Relaxed surfaces of Th2Co3Ga (P63/mmc)

Miller indices refer to the conventional cell with roughly a = 5.4 Å, c = 8.3 Å. A slab's termination, or an adsorbate's site, needn't be the most stable one. Unless it was free, the lattice is the bulk crystal's, which may come from another functional.

A (10-12) slab with N added as an adsorbate (18 Co, 6 Ga, 1 N and 12 Th atoms), relaxed in RPBE with the first 23 atoms held:
37
Lattice="5.4759 0 0 0 12.4311 0 0 0 24.4968" pbc="T T F"
Th 0 3.006 6.683
Th 2.738 9.418 7.317
Co 1.354 11.876 7.396
Co 4.122 11.876 7.396
Ga 2.738 1.568 7.812
Co 0 5.279 7.762
Ga 0 7.736 7.826
Th 2.738 5.778 8.193
Co 0 10.107 8.423
Co 1.373 3.356 8.951
Co 4.103 3.356 8.951
Th 0 0.719 9.211
Co 1.45 8.436 9.825
Co 4.026 8.436 9.825
Th 2.738 11.424 9.793
Th 0 5.737 10.381
Co 2.738 1.648 10.64
Ga 2.738 4.168 10.998
Ga 0 10.383 10.998
Co 2.738 6.687 11.357
Th 0 2.598 11.616
Co 1.45 12.331 12.172
Co 4.026 12.331 12.172
Th 2.738 9.381 12.222
Th 0 7.62 12.699
Co 1.374 4.996 13.046
Co 4.102 4.996 13.046
Co 0 10.687 13.586
Th 2.738 2.539 13.767
Ga 0 0.655 14.12
Ga 2.738 6.794 14.138
Co 0 3.087 14.238
Co 1.362 8.889 14.756
Co 4.114 8.889 14.756
Th 2.738 11.347 14.765
Th 0 5.379 15.293
N 0 9.988 15.261

A (10-12) slab with N added as an adsorbate (18 Co, 6 Ga, 1 N and 12 Th atoms), relaxed in RPBE with the first 23 atoms held:
37
Lattice="5.4759 0 0 0 12.4311 0 0 0 24.4968" pbc="T T F"
Th 0 3.006 6.683
Th 2.738 9.418 7.317
Co 1.354 11.876 7.396
Co 4.122 11.876 7.396
Ga 2.738 1.568 7.812
Co 0 5.279 7.762
Ga 0 7.736 7.826
Th 2.738 5.778 8.193
Co 0 10.107 8.423
Co 1.373 3.356 8.951
Co 4.103 3.356 8.951
Th 0 0.719 9.211
Co 1.45 8.436 9.825
Co 4.026 8.436 9.825
Th 2.738 11.424 9.793
Th 0 5.737 10.381
Co 2.738 1.648 10.64
Ga 2.738 4.168 10.998
Ga 0 10.383 10.998
Co 2.738 6.687 11.357
Th 0 2.598 11.616
Co 1.45 12.331 12.172
Co 4.026 12.331 12.172
Th 2.737 9.348 12.207
Th 5.466 7.598 12.77
Co 1.346 5.002 13.009
Co 4.114 5.003 13.016
Co 0.015 10.667 13.576
Th 2.739 2.642 13.802
Ga 2.72 6.722 14.097
Ga 0.026 0.644 14.158
Co 5.472 3.108 14.163
Th 2.789 11.439 14.642
Co 1.346 8.837 14.756
Co 4.056 8.823 14.764
N 5.448 7.696 15.334
Th 5.459 5.522 15.458

A (10-12) slab (18 Co, 6 Ga and 12 Th atoms), relaxed in RPBE with the first 23 atoms held:
36
Lattice="5.4759 0 0 0 12.4311 0 0 0 24.4968" pbc="T T F"
Th 0 3.006 6.683
Th 2.738 9.418 7.317
Co 1.354 11.876 7.396
Co 4.122 11.876 7.396
Ga 2.738 1.568 7.812
Co 0 5.279 7.762
Ga 0 7.736 7.826
Th 2.738 5.778 8.193
Co 0 10.107 8.423
Co 1.373 3.356 8.951
Co 4.103 3.356 8.951
Th 0 0.719 9.211
Co 1.45 8.436 9.825
Co 4.026 8.436 9.825
Th 2.738 11.424 9.793
Th 0 5.737 10.381
Co 2.738 1.648 10.64
Ga 2.738 4.168 10.998
Ga 0 10.383 10.998
Co 2.738 6.687 11.357
Th 0 2.598 11.616
Co 1.45 12.331 12.172
Co 4.026 12.331 12.172
Th 2.737 9.339 12.203
Th 5.475 7.616 12.79
Co 1.372 4.979 13.047
Co 4.104 4.98 13.047
Co 0 10.661 13.571
Th 2.738 2.554 13.799
Ga 0.001 0.599 14.171
Co -0.001 3.057 14.233
Ga 2.737 6.765 14.186
Co 1.351 8.889 14.602
Co 4.121 8.892 14.602
Th 2.74 11.345 14.68
Th 0 5.328 15.315
